Relaxed point defects in TaHf2N3O2 (Cmcm)

Each is one defect in a periodic cell, named by the atoms that it adds and removes. Nearby atoms may have rearranged, and its site needn't be the most stable one. Unless it was free, the lattice is the bulk crystal's, which may come from another functional.

N in place of one Ta atom (Hf20N31O20Ta9, charge -4), loosely relaxed in r2SCAN:
80
Lattice="0 0 -10.2725 0 10.3469 0 10.1368 5.1735 0" pbc="T T T"
N 0.001 3.227 -9.677
Hf 1.958 3.614 -9.554
Hf 6.093 3.654 -9.627
Hf -0.001 8.82 -9.626
Hf 4.044 8.829 -9.626
Hf 8.177 8.786 -9.553
N 4.1 3.079 -9.529
N 2.026 8.236 -9.485
N 6.038 8.255 -9.53
N 8.113 13.41 -9.486
O 0.008 0.341 -9.175
O 6.075 5.624 -9.07
O 4.066 10.799 -9.068
O 2.046 5.614 -9.046
O 8.094 10.788 -9.047
N 2.23 2.657 -7.711
Ta 2.049 7.187 -7.717
Ta 6.094 7.211 -7.74
N 0.005 7.654 -7.706
N 4.03 7.793 -7.724
N 7.914 7.831 -7.711
Ta 4.052 12.382 -7.734
Ta 8.095 12.361 -7.714
N 6.116 12.971 -7.723
N 0.007 4.157 -6.58
O 6.069 5.638 -6.37
O 2.322 5.673 -6.365
O 4.071 10.811 -6.371
O 7.828 10.849 -6.369
O 10.131 5.581 -6.232
N 2.021 8.268 -5.962
N 8.122 13.441 -5.96
N 0.001 3.144 -5.853
N 4.12 3.1 -5.914
Hf 2.103 3.643 -5.909
N 6.021 8.272 -5.919
Hf 8.036 8.819 -5.912
Hf 6.106 3.673 -5.817
Hf 0.003 8.844 -5.832
Hf 4.035 8.847 -5.818
Hf 0.004 1.362 -4.526
Hf 2.034 6.634 -4.484
Hf 6.079 6.67 -4.47
Hf 4.066 11.843 -4.467
Hf 8.111 11.807 -4.485
N 2.037 2 -4.32
N 0.002 7.159 -4.34
N 4.043 7.207 -4.311
N 8.104 7.176 -4.324
N 6.099 12.381 -4.311
O 1.975 4.665 -3.949
O 6.097 4.685 -3.915
O 0.014 9.805 -3.861
O 8.16 9.838 -3.949
O 4.043 9.857 -3.915
N -0.001 2.648 -2.606
N 4.079 2.608 -2.586
Ta 1.958 3.092 -2.583
Ta 6.074 3.103 -2.575
N 2.027 7.739 -2.577
N 6.063 7.782 -2.585
Ta 4.046 8.277 -2.577
Ta 8.155 8.266 -2.583
N 8.116 12.913 -2.579
Ta 10.129 13.41 -2.553
O 2.101 4.66 -1.264
O 6.093 4.677 -1.251
O 8.034 9.833 -1.264
O 4.042 9.85 -1.251
O 10.128 14.952 -1.292
N 2.033 1.993 -0.865
N 0.002 7.109 -0.851
N 4.042 7.188 -0.852
N 8.106 7.167 -0.863
N 6.098 12.36 -0.855
Hf 2.033 6.603 -0.684
Hf 6.09 6.673 -0.69
Hf 4.054 11.847 -0.689
Hf 8.11 11.779 -0.681
Hf 0.003 1.478 -0.512

N in place of one Ta atom (Hf20N31O20Ta9, charge -6), loosely relaxed in r2SCAN:
80
Lattice="0 0 -10.2725 0 10.3469 0 10.1368 5.1735 0" pbc="T T T"
N 0.002 3.26 -9.703
N 4.119 3.098 -9.56
Hf 1.965 3.632 -9.589
Hf 6.1 3.662 -9.637
N 6.02 8.273 -9.557
Hf 4.037 8.837 -9.642
Hf 8.172 8.802 -9.583
Hf -0.001 8.861 -9.647
N 2.016 8.261 -9.498
N 8.124 13.428 -9.499
O 10.095 5.543 -9.182
O 2.067 5.64 -9.073
O 6.085 5.633 -9.088
O 4.053 10.806 -9.087
O 8.079 10.81 -9.068
N 2.264 2.717 -7.763
N 7.884 7.888 -7.759
Ta 4.038 2.064 -7.739
Ta 2.027 7.201 -7.729
Ta 6.113 7.241 -7.741
N 0.005 7.668 -7.733
N 4.015 7.789 -7.738
Ta 8.127 12.377 -7.727
N 6.129 12.967 -7.735
O 2.063 5.626 -6.414
O 6.083 5.634 -6.389
O 4.057 10.806 -6.388
O 8.083 10.807 -6.408
O 0.087 0.297 -6.263
N -0.001 2.917 -6.264
N 2.027 8.23 -5.96
N 8.117 13.417 -5.963
N 4.096 3.102 -5.928
Hf 1.921 3.631 -5.895
N 6.038 8.276 -5.931
Hf 8.216 8.806 -5.891
Hf 6.091 3.661 -5.833
Hf 0.007 8.819 -5.799
Hf 4.045 8.834 -5.832
N 0.002 3.78 -5.026
Hf 0.005 1.547 -4.68
Hf 2.032 6.583 -4.481
Hf 6.087 6.684 -4.508
Hf 8.11 11.763 -4.481
Hf 4.056 11.86 -4.505
N 2.042 1.999 -4.321
N 0.003 7.11 -4.306
N 4.039 7.203 -4.338
N 8.097 7.175 -4.33
N 6.102 12.381 -4.34
O 2.31 4.681 -3.876
O 6.092 4.685 -3.933
O 4.042 9.857 -3.934
O 7.829 9.859 -3.874
O 10.095 14.988 -3.877
N 4.095 2.581 -2.598
Ta 1.945 3.106 -2.611
Ta 6.07 3.105 -2.604
N 2.026 7.755 -2.604
N 6.05 7.755 -2.599
Ta 4.048 8.277 -2.606
Ta 8.162 8.281 -2.613
N 8.114 12.924 -2.601
Ta 10.127 13.459 -2.608
N 10.133 7.821 -2.513
O 2.056 4.683 -1.268
O 6.088 4.681 -1.268
O 0.033 9.807 -1.293
O 4.05 9.854 -1.269
O 8.073 9.851 -1.263
N 2.051 2.01 -0.869
N 0 7.147 -0.866
N 4.028 7.197 -0.868
N 8.086 7.183 -0.867
N 6.112 12.371 -0.868
Hf 2.016 6.628 -0.707
Hf 6.082 6.682 -0.703
Hf 8.125 11.798 -0.703
Hf 4.063 11.858 -0.705
Hf -0.001 1.516 -0.537

N in place of one Ta atom (Hf20N31O20Ta9, charge +1, atomic moments summing to 0.7 μB), loosely relaxed in r2SCAN:
80
Lattice="0 0 -10.2725 0 10.3469 0 10.1368 5.1735 0" pbc="T T T"
Hf 2.113 3.769 -9.734
Hf 6.095 3.693 -9.625
Hf 0.007 8.825 -9.604
Hf 4.045 8.834 -9.597
N 6.067 8.3 -9.486
Hf 8.058 8.792 -9.511
N 4.022 3.124 -9.373
N 2.014 8.291 -9.441
N 8.1 13.491 -9.408
N 0.128 2.938 -9.323
O 6.068 5.646 -9.057
O 2.005 5.654 -9.057
O 4.072 10.805 -9.084
O 0.49 0.75 -8.981
O 8.162 10.805 -9.028
N 0.776 2.02 -8.581
N 1.751 2.334 -7.828
Ta 2.054 7.21 -7.677
Ta 6.099 7.204 -7.681
N 0.008 7.721 -7.685
N 4.03 7.746 -7.704
N 7.957 7.858 -7.674
Ta 4.275 12.297 -7.721
Ta 8.203 12.356 -7.685
N 6.112 12.798 -7.714
O 2.051 5.642 -6.375
O 6.073 5.631 -6.355
O 4.114 10.779 -6.368
O 8.082 10.825 -6.344
O 10.092 5.575 -6.229
N 3.994 3.082 -6.09
N 8.08 13.456 -5.957
N 6.019 8.247 -5.9
N 2.005 8.262 -5.927
N 10.115 8.416 -5.866
Hf 8.036 8.841 -5.862
Hf 2.003 3.688 -5.804
Hf 6.074 3.674 -5.797
Hf 4.035 8.823 -5.794
Hf 10.114 14.039 -5.781
Hf 10.089 6.632 -4.577
Hf 2.007 6.677 -4.45
Hf 4.032 11.812 -4.493
Hf 8.074 11.825 -4.454
Hf 6.066 6.664 -4.449
N 2.015 2.046 -4.345
N 4.024 7.207 -4.277
N 8.085 7.225 -4.299
N 6.045 12.406 -4.336
N 10.101 12.366 -4.268
O 2.007 4.669 -3.972
O 6.038 4.671 -3.917
O 4.013 9.868 -3.908
O 8.048 9.875 -3.886
O 10.105 15.034 -3.785
N 4.044 2.6 -2.59
Ta 2.008 3.118 -2.629
Ta 6.046 3.127 -2.573
N 1.989 7.8 -2.554
N 6.072 7.811 -2.554
N 10.13 7.828 -2.584
Ta 4.028 8.305 -2.565
Ta 8.073 8.338 -2.586
Ta 10.082 13.473 -2.594
N 8.072 12.944 -2.548
O 2.051 4.736 -1.268
O 6.057 4.691 -1.23
O 4.012 9.874 -1.241
O 8.15 9.871 -1.194
O 10.071 15.068 -1.109
N 2.028 2.098 -0.858
Hf 10.113 6.687 -0.833
N 4.039 7.23 -0.821
N 8.118 7.24 -0.792
N 6.052 12.407 -0.797
N 10.106 12.452 -0.75
Hf 2.011 6.72 -0.675
Hf 6.075 6.679 -0.674
Hf 4.036 11.818 -0.698
Hf 8.089 11.821 -0.647

N in place of one Ta atom (Hf20N31O20Ta9, charge +3, atomic moments summing to 0.7 μB), loosely relaxed in r2SCAN:
80
Lattice="0 0 -10.2725 0 10.3469 0 10.1368 5.1735 0" pbc="T T T"
Hf 2.143 3.737 -9.668
Hf 8.017 8.872 -9.709
Hf 6.129 3.668 -9.617
Hf 4.054 8.824 -9.617
Hf 0.021 8.892 -9.582
N 2.053 8.282 -9.429
N 6.093 8.259 -9.394
N 8.121 13.452 -9.425
N 4.046 3.072 -9.3
N 10.128 8.384 -9.29
O 0.052 0.433 -9.144
O 8.139 10.799 -9.051
O 6.06 5.624 -9.031
O 2.044 5.654 -9.04
O 4.148 10.774 -9.044
N 0.245 3.014 -8.022
Ta 2.005 7.194 -7.692
Ta 5.935 7.158 -7.689
N 4.062 7.649 -7.684
N 0.037 7.704 -7.694
N 8.176 7.857 -7.748
Ta 4.404 12.253 -7.702
Ta 8.252 12.326 -7.702
N 6.192 12.765 -7.695
N 1.438 3.076 -7.556
N 9.322 7.957 -7.148
O 6.105 5.64 -6.341
O 2.032 5.665 -6.33
O 4.1 10.793 -6.332
O 8.225 10.79 -6.347
O 0.044 0.447 -6.185
N 4.092 3.101 -6.065
N 2.036 8.281 -5.951
N 6.048 8.294 -5.959
N 8.127 13.439 -5.964
Hf 6.154 3.677 -5.761
Hf 4.019 8.843 -5.757
Hf 0.018 8.886 -5.801
Hf 2.255 3.752 -5.725
Hf 7.926 8.887 -5.704
Hf 0.014 1.306 -4.444
N 1.974 2.121 -4.398
Hf 6.09 6.646 -4.42
Hf 2.021 6.696 -4.439
N 8.181 7.268 -4.373
Hf 4.048 11.809 -4.426
Hf 8.128 11.857 -4.445
N 0.002 7.202 -4.284
N 4.078 7.215 -4.298
N 6.062 12.398 -4.324
O 2.057 4.711 -3.883
O 6.094 4.678 -3.897
O 4.027 9.862 -3.885
O 8.029 9.876 -3.897
O 0.015 9.811 -3.819
N 0.014 2.64 -2.554
N 4.023 2.552 -2.567
Ta 1.95 3.136 -2.555
Ta 6.059 3.102 -2.552
N 6.128 7.74 -2.565
Ta 4.054 8.284 -2.551
Ta 8.159 8.297 -2.559
N 8.083 12.949 -2.553
N 2.053 7.793 -2.546
Ta 10.128 13.424 -2.53
O 8.123 9.878 -1.259
O 10.135 15.011 -1.262
O 2.059 4.702 -1.22
O 6.077 4.672 -1.211
O 4.056 9.853 -1.214
N 2.016 2.083 -0.769
N 0.007 7.189 -0.808
N 4.087 7.216 -0.811
N 8.145 7.234 -0.804
N 6.059 12.401 -0.792
Hf 6.102 6.636 -0.679
Hf 2.036 6.693 -0.658
Hf 4.042 11.804 -0.676
Hf 8.119 11.856 -0.662
Hf 0.013 1.376 -0.577

N in place of one Ta atom (Hf20N31O20Ta9, charge -1, atomic moments summing to 0.8 μB), loosely relaxed in r2SCAN:
80
Lattice="0 0 -10.2725 0 10.3469 0 10.1368 5.1735 0" pbc="T T T"
Hf 1.922 3.7 -9.669
N 10.124 8.453 -9.691
Hf 6.08 3.669 -9.625
Hf 4.048 8.826 -9.618
Hf 8.138 8.812 -9.564
Hf 10.124 14.055 -9.62
N 6.031 8.249 -9.525
N 2.014 8.268 -9.477
N 4.015 3.085 -9.361
N 8.087 13.448 -9.443
O 0.024 0.397 -9.154
O 6.087 5.623 -9.06
O 8.103 10.807 -9.057
O 2.051 5.649 -9.046
O 4.101 10.794 -9.039
Ta 2.055 7.213 -7.73
Ta 6.114 7.212 -7.741
N 0.012 7.688 -7.711
N 4.026 7.769 -7.711
N 7.918 7.876 -7.713
Ta 4.28 12.343 -7.713
Ta 8.217 12.346 -7.723
N 6.115 12.799 -7.704
N 1.835 2.709 -7.623
N 0.609 2.804 -7.282
O 2.045 5.649 -6.356
O 6.081 5.638 -6.361
O 4.048 10.817 -6.351
O 8.134 10.797 -6.375
O 0.059 0.414 -6.213
N 0.109 3.184 -6.178
N 4.094 3.125 -6
N 2.012 8.273 -5.955
N 8.107 13.443 -5.986
N 6.028 8.292 -5.913
Hf 8.005 8.808 -5.888
Hf 6.132 3.688 -5.776
Hf 4.025 8.84 -5.815
Hf 10.133 14.039 -5.816
Hf 2.207 3.768 -5.654
Hf 10.133 6.532 -4.503
Hf 2 6.72 -4.452
Hf 6.082 6.681 -4.467
Hf 8.111 11.809 -4.472
N 8.146 7.23 -4.381
Hf 4.057 11.815 -4.441
N 2.015 2.078 -4.346
N 4.041 7.218 -4.311
N 6.072 12.389 -4.334
N 10.112 12.374 -4.308
O 2.089 4.733 -3.868
O 6.082 4.685 -3.909
O 4.021 9.867 -3.904
O 8.122 9.855 -3.939
O 10.096 15.008 -3.845
N 4.055 2.569 -2.575
N 0 2.665 -2.598
Ta 6.046 3.107 -2.562
N 2.008 7.799 -2.567
N 6.082 7.778 -2.597
Ta 4.04 8.289 -2.571
Ta 8.133 8.303 -2.571
N 8.069 12.923 -2.567
Ta 1.938 3.102 -2.535
Ta 10.086 13.445 -2.529
O 8.014 9.857 -1.27
O 10.094 14.993 -1.276
O 2.057 4.688 -1.247
O 6.034 4.668 -1.228
O 4.034 9.868 -1.234
N 4.036 7.206 -0.858
N 8.095 7.193 -0.861
N 2.026 2.026 -0.837
N 10.11 12.327 -0.835
N 6.055 12.395 -0.806
Hf 2.014 6.671 -0.683
Hf 6.083 6.674 -0.69
Hf 4.034 11.824 -0.661
Hf 8.085 11.797 -0.674
Hf 10.109 6.663 -0.515

N in place of one Ta atom (Hf20N31O20Ta9, charge -3, atomic moments summing to 0.7 μB), loosely relaxed in r2SCAN:
80
Lattice="0 0 -10.2725 0 10.3469 0 10.1368 5.1735 0" pbc="T T T"
N 0.002 3.22 -9.65
Hf 6.093 3.649 -9.628
Hf 0.001 8.828 -9.628
Hf 4.046 8.823 -9.63
N 4.103 3.066 -9.532
Hf 1.963 3.611 -9.544
N 2.026 8.235 -9.487
N 6.037 8.242 -9.531
Hf 8.176 8.783 -9.542
N 8.115 13.407 -9.488
O 0.007 0.342 -9.165
O 6.085 5.619 -9.065
O 4.061 10.793 -9.065
O 2.048 5.615 -9.045
O 8.096 10.788 -9.046
N 2.261 2.693 -7.679
Ta 2.04 7.188 -7.731
Ta 6.076 7.197 -7.749
N 0.005 7.655 -7.712
N 4.028 7.785 -7.723
N 7.886 7.869 -7.679
Ta 4.075 12.369 -7.748
Ta 8.111 12.361 -7.728
N 6.119 12.961 -7.721
N 0.004 4.14 -6.732
O 6.067 5.636 -6.366
O 2.266 5.66 -6.362
O 4.073 10.809 -6.366
O 7.883 10.833 -6.364
O 10.132 5.598 -6.234
N -0.001 3.216 -5.975
N 2.007 8.261 -5.966
N 8.134 13.433 -5.964
N 4.164 3.094 -5.896
Hf 2.251 3.658 -5.869
N 5.974 8.266 -5.899
Hf 7.886 8.832 -5.869
Hf 6.141 3.675 -5.814
Hf 3.997 8.848 -5.815
Hf 0.002 8.857 -5.834
Hf 0.002 1.354 -4.519
Hf 2.022 6.641 -4.475
Hf 6.067 6.65 -4.452
Hf 8.123 11.816 -4.474
N 2.023 2.037 -4.366
N 8.114 7.211 -4.367
Hf 4.077 11.826 -4.45
N 0.002 7.176 -4.33
N 4.037 7.194 -4.306
N 6.104 12.367 -4.307
O 1.986 4.676 -3.937
O 6.117 4.676 -3.911
O 0.009 9.82 -3.862
O 4.022 9.849 -3.912
O 8.147 9.849 -3.938
N 4.065 2.591 -2.593
Ta 1.954 3.099 -2.57
N 2.027 7.749 -2.572
N 6.077 7.763 -2.591
N 10.136 7.812 -2.613
Ta 4.036 8.267 -2.571
Ta 8.157 8.272 -2.568
N 8.114 12.923 -2.573
Ta 6.082 13.441 -2.569
Ta 10.128 13.419 -2.541
O 2.088 4.654 -1.26
O 8.046 9.826 -1.26
O 10.131 14.959 -1.289
O 6.086 4.667 -1.248
O 4.049 9.841 -1.249
N 2.03 1.996 -0.861
N 0.003 7.111 -0.853
N 4.044 7.178 -0.855
N 8.11 7.17 -0.859
N 6.097 12.351 -0.856
Hf 2.033 6.601 -0.685
Hf 6.094 6.663 -0.694
Hf 4.05 11.838 -0.695
Hf 8.111 11.775 -0.683
Hf 0.003 1.476 -0.503

N in place of one Ta atom (Hf20N31O20Ta9, charge -5, atomic moments summing to 0.7 μB), loosely relaxed in r2SCAN:
80
Lattice="0 0 -10.2725 0 10.3469 0 10.1368 5.1735 0" pbc="T T T"
N 0.002 3.223 -9.708
Hf 1.951 3.616 -9.554
Hf 6.095 3.655 -9.622
Hf 0.001 8.817 -9.629
Hf 4.044 8.828 -9.622
Hf 8.185 8.788 -9.552
N 4.099 3.085 -9.53
N 2.026 8.234 -9.486
N 6.041 8.26 -9.529
N 8.115 13.407 -9.488
O 0.005 0.34 -9.184
O 2.046 5.615 -9.051
O 6.076 5.627 -9.071
O 4.065 10.8 -9.069
O 8.095 10.789 -9.052
N 2.222 2.658 -7.718
Ta 2.052 7.178 -7.709
Ta 6.113 7.224 -7.725
N 0.005 7.638 -7.711
N 4.03 7.805 -7.727
N 7.923 7.832 -7.719
Ta 4.034 12.396 -7.724
Ta 8.092 12.352 -7.706
N 6.117 12.982 -7.726
N 0.006 4.255 -6.475
O 6.079 5.636 -6.373
O 2.372 5.676 -6.375
O 4.06 10.81 -6.372
O 7.779 10.851 -6.377
O 0.004 0.351 -6.261
N 2.024 8.258 -5.959
N 8.119 13.432 -5.957
N 4.11 3.101 -5.918
Hf 2.025 3.651 -5.899
N 6.028 8.274 -5.92
Hf 8.115 8.823 -5.903
N 0.001 3.123 -5.771
Hf 6.095 3.67 -5.82
Hf 0.003 8.821 -5.82
Hf 4.044 8.843 -5.821
Hf 0.002 1.418 -4.611
Hf 2.04 6.621 -4.493
Hf 6.081 6.676 -4.481
Hf 8.106 11.796 -4.491
Hf 4.063 11.851 -4.478
N 2.045 1.988 -4.306
N 0.003 7.135 -4.33
N 4.043 7.21 -4.311
N 8.094 7.162 -4.309
N 6.098 12.384 -4.312
O 2.016 4.661 -3.939
O 6.087 4.686 -3.917
O 0.003 9.799 -3.875
O 8.118 9.834 -3.941
O 4.051 9.859 -3.917
N 4.088 2.605 -2.583
Ta 1.951 3.081 -2.584
Ta 6.071 3.106 -2.579
N 2.026 7.738 -2.583
N 6.055 7.779 -2.583
N 10.135 7.832 -2.593
Ta 4.048 8.279 -2.579
Ta 8.159 8.256 -2.585
N 8.115 12.909 -2.584
Ta 10.129 13.42 -2.577
O 2.099 4.658 -1.262
O 6.092 4.68 -1.252
O 8.036 9.831 -1.263
O 4.045 9.853 -1.252
O 10.133 14.95 -1.295
N 2.038 1.984 -0.866
N 0.003 7.113 -0.855
N 4.038 7.19 -0.851
N 8.101 7.158 -0.865
N 6.103 12.363 -0.851
Hf 2.029 6.605 -0.687
Hf 6.085 6.676 -0.685
Hf 8.116 11.779 -0.687
Hf 4.058 11.851 -0.686
Hf 0.003 1.476 -0.527

Hf in place of one O atom (Hf21N30O19Ta10, charge +2), loosely relaxed in r2SCAN:
80
Lattice="0 0 -10.2725 0 10.3469 0 10.1368 5.1735 0" pbc="T T T"
Hf 8.11 8.849 -9.651
Hf 2.056 3.653 -9.627
Hf 6.049 3.653 -9.635
Hf 0.071 8.807 -9.626
Hf 4.038 8.851 -9.618
N 0.007 3.093 -9.484
N 4.057 3.106 -9.468
N 2.049 8.268 -9.467
N 6.089 8.32 -9.47
N 8.128 13.757 -9.257
O 2.057 5.621 -9.071
O 4.052 10.811 -9.077
O 8.13 10.866 -9.107
O 6.291 5.629 -9.031
Hf 8.149 5.325 -7.756
Ta 0.037 2.128 -7.747
N 2.07 2.498 -7.726
Ta 2.031 7.154 -7.717
Ta 6.053 7.329 -7.713
N 0.035 7.642 -7.721
N 8.104 7.565 -7.732
N 4.029 7.739 -7.715
Ta 4.06 12.343 -7.723
Ta 8.107 12.356 -7.728
N 6.087 12.815 -7.729
O 2.059 5.627 -6.368
O 6.311 5.625 -6.416
O 9.837 5.62 -6.388
O 4.046 10.807 -6.368
O 8.119 10.848 -6.354
N 8.117 13.62 -6.097
N 4.057 3.101 -5.977
N 2.036 8.267 -5.965
N 6.081 8.314 -5.963
N 10.135 8.309 -5.975
Hf 6.045 3.647 -5.814
Hf 2.051 3.662 -5.826
Hf 0.051 8.82 -5.827
Hf 4.033 8.848 -5.819
Hf 8.116 8.861 -5.8
Hf 0.004 1.518 -4.457
Hf 2.033 6.656 -4.473
Hf 6.079 6.685 -4.455
Hf 4.064 11.829 -4.482
Hf 8.119 11.858 -4.482
N 2.034 2.042 -4.333
N 4.054 7.218 -4.323
N 8.107 7.257 -4.333
N 6.104 12.418 -4.335
N 10.128 12.43 -4.329
O 2.037 4.686 -3.927
O 6.047 4.711 -3.941
O 0.052 9.893 -3.916
O 4.054 9.866 -3.915
O 8.105 9.902 -3.929
N 4.073 2.627 -2.588
Ta 2.065 3.14 -2.592
Ta 6.078 3.165 -2.59
N 2.017 7.785 -2.573
N 6.084 7.788 -2.587
N 10.132 7.784 -2.592
Ta 0.003 8.345 -2.586
Ta 4.027 8.315 -2.585
Ta 8.09 8.329 -2.603
N 8.122 13 -2.586
O 8.12 9.901 -1.258
O 2.019 4.689 -1.25
O 6.059 4.715 -1.241
O 0.04 9.903 -1.176
O 4.062 9.865 -1.249
N 2.043 2.047 -0.853
Hf 0.005 1.529 -0.754
N 4.061 7.217 -0.838
N 8.106 7.275 -0.848
N 6.113 12.424 -0.829
N 10.12 12.44 -0.8
Hf 2.044 6.653 -0.689
Hf 6.084 6.683 -0.713
Hf 4.064 11.831 -0.694
Hf 8.118 11.832 -0.735

Hf in place of one O atom (Hf21N30O19Ta10, charge +4), loosely relaxed in r2SCAN:
80
Lattice="0 0 -10.2725 0 10.3469 0 10.1368 5.1735 0" pbc="T T T"
Hf 5.987 3.593 -9.663
Hf 0.112 8.783 -9.675
Hf 2.047 3.683 -9.624
Hf 4.048 8.876 -9.625
N 4.035 3.081 -9.454
Hf 8.106 8.864 -9.548
N 0.035 3.068 -9.409
N 2.062 8.267 -9.449
N 6.064 8.309 -9.403
N 8.129 13.927 -9.267
O 2.034 5.638 -9.052
O 6.104 5.624 -9.052
O 4.067 10.819 -9.053
O 8.125 10.911 -9.108
Hf 8.13 5.74 -8.996
N 8.118 7.452 -7.754
N 2.115 2.537 -7.682
Ta 1.986 7.172 -7.7
N 0.008 7.71 -7.729
N 3.985 7.731 -7.682
Ta 4.117 12.343 -7.699
Ta 8.127 12.428 -7.685
N 6.097 12.888 -7.729
Ta 0.234 2.085 -7.632
Ta 5.867 7.281 -7.625
O 0.081 0.476 -6.399
O 2.047 5.648 -6.354
O 6.024 5.665 -6.382
O 4.054 10.824 -6.354
O 8.12 10.815 -6.394
N 4.085 3.11 -5.952
N 0.022 3.166 -5.988
N 2.012 8.281 -5.952
N 6.066 8.347 -5.984
N 8.118 13.467 -5.971
Hf 8.114 8.829 -5.865
Hf 2.098 3.706 -5.773
Hf 6.075 3.683 -5.812
Hf 0.021 8.854 -5.816
Hf 3.994 8.886 -5.768
Hf 0.023 1.495 -4.464
Hf 2.021 6.673 -4.469
Hf 6.071 6.666 -4.467
Hf 4.079 11.85 -4.468
Hf 8.121 11.848 -4.504
N 8.113 7.241 -4.385
N 2.033 2.071 -4.299
N 0.001 7.24 -4.314
N 4.061 7.248 -4.296
N 6.099 12.412 -4.316
O 2.066 4.708 -3.9
O 6.132 4.71 -3.921
O 8.107 9.842 -3.931
O 4.028 9.887 -3.898
O 10.098 15.059 -3.92
Ta 8.106 8.327 -2.693
N 4.082 2.649 -2.569
Ta 2.12 3.153 -2.581
Ta 6.113 3.161 -2.597
N 2.011 7.815 -2.564
Ta 3.967 8.33 -2.582
N 8.12 12.956 -2.579
Ta 10.122 13.512 -2.594
N 10.069 7.747 -2.548
N 6.149 7.757 -2.546
O 2.007 4.691 -1.229
O 6.001 4.7 -1.233
O 8.13 9.756 -1.202
O 0.134 9.88 -1.218
O 4.071 9.868 -1.234
Hf 0.109 1.51 -0.758
N 2.08 2.061 -0.847
Hf 5.982 6.681 -0.764
N 4.017 7.239 -0.843
Hf 8.12 11.731 -0.775
N 6.133 12.397 -0.813
N 10.103 12.412 -0.798
Hf 2.029 6.645 -0.679
Hf 4.073 11.82 -0.685
N 8.108 6.921 -0.455

Hf in place of one O atom (Hf21N30O19Ta10, charge +6), loosely relaxed in r2SCAN:
80
Lattice="0 0 -10.2725 0 10.3469 0 10.1368 5.1735 0" pbc="T T T"
Hf 5.974 3.58 -9.701
Hf 4.054 8.867 -9.654
Hf 2.099 3.727 -9.625
Hf 8.055 8.908 -9.572
N 4.04 3.061 -9.474
N 2.082 8.24 -9.452
Hf 0.109 8.65 -9.502
O 0.023 0.348 -9.402
N 0.033 3.168 -9.441
N 6.064 8.288 -9.431
N 8.105 13.848 -9.316
O 6.115 5.603 -9.088
O 2.06 5.653 -9.081
Hf 8.127 5.709 -9.093
O 4.059 10.806 -9.081
O 8.122 10.915 -9.14
N 8.157 7.395 -7.817
N 2.095 2.54 -7.711
Ta 2.067 7.137 -7.706
Ta 5.885 7.244 -7.659
N 0.02 7.663 -7.705
N 4.011 7.708 -7.7
Ta 4.09 12.318 -7.724
Ta 8.033 12.386 -7.693
N 6.081 12.853 -7.746
Ta 0.21 2.105 -7.588
O 0.069 0.454 -6.447
O 2.095 5.621 -6.384
O 6.019 5.648 -6.409
O 4.031 10.808 -6.384
O 8.069 10.783 -6.436
N 4.079 3.088 -5.984
N 0.026 3.151 -5.998
N 2.026 8.267 -5.967
N 6.085 8.324 -6.03
N 8.113 13.449 -5.993
Hf 0.03 8.822 -5.893
Hf 8.097 8.808 -5.87
Hf 2.117 3.686 -5.788
Hf 6.058 3.678 -5.836
Hf 4.018 8.879 -5.799
Hf 8.045 11.811 -4.552
Hf 2.104 6.64 -4.512
Hf 6.086 6.638 -4.495
Hf 4.067 11.825 -4.496
Hf 0.024 1.49 -4.427
N 0.003 7.128 -4.39
N 8.122 7.228 -4.4
N 6.074 12.395 -4.358
N 2.025 2.061 -4.311
N 4.091 7.235 -4.332
O 8.073 9.824 -3.974
O 2.118 4.697 -3.926
O 6.142 4.69 -3.948
O 4.052 9.871 -3.931
O 10.123 15.032 -3.811
Ta 10.121 13.36 -2.806
Ta 8.088 8.337 -2.712
N 8.109 12.915 -2.653
N 4.089 2.635 -2.6
Ta 6.097 3.146 -2.633
Ta 2.154 3.165 -2.605
N 2.019 7.812 -2.634
N 6.143 7.752 -2.575
N 10.067 7.788 -2.579
Ta 3.995 8.332 -2.616
O 5.997 4.683 -1.262
O 4.061 9.858 -1.264
O 2.024 4.707 -1.247
O 8.125 9.774 -1.223
N 2.092 2.069 -0.87
N 4.009 7.242 -0.88
N 10.11 12.561 -0.859
Hf 5.959 6.662 -0.803
Hf 8.125 11.779 -0.799
N 6.135 12.391 -0.85
Hf 0.106 1.784 -0.666
Hf 2.026 6.674 -0.724
Hf 4.076 11.803 -0.71
N 8.101 6.912 -0.518
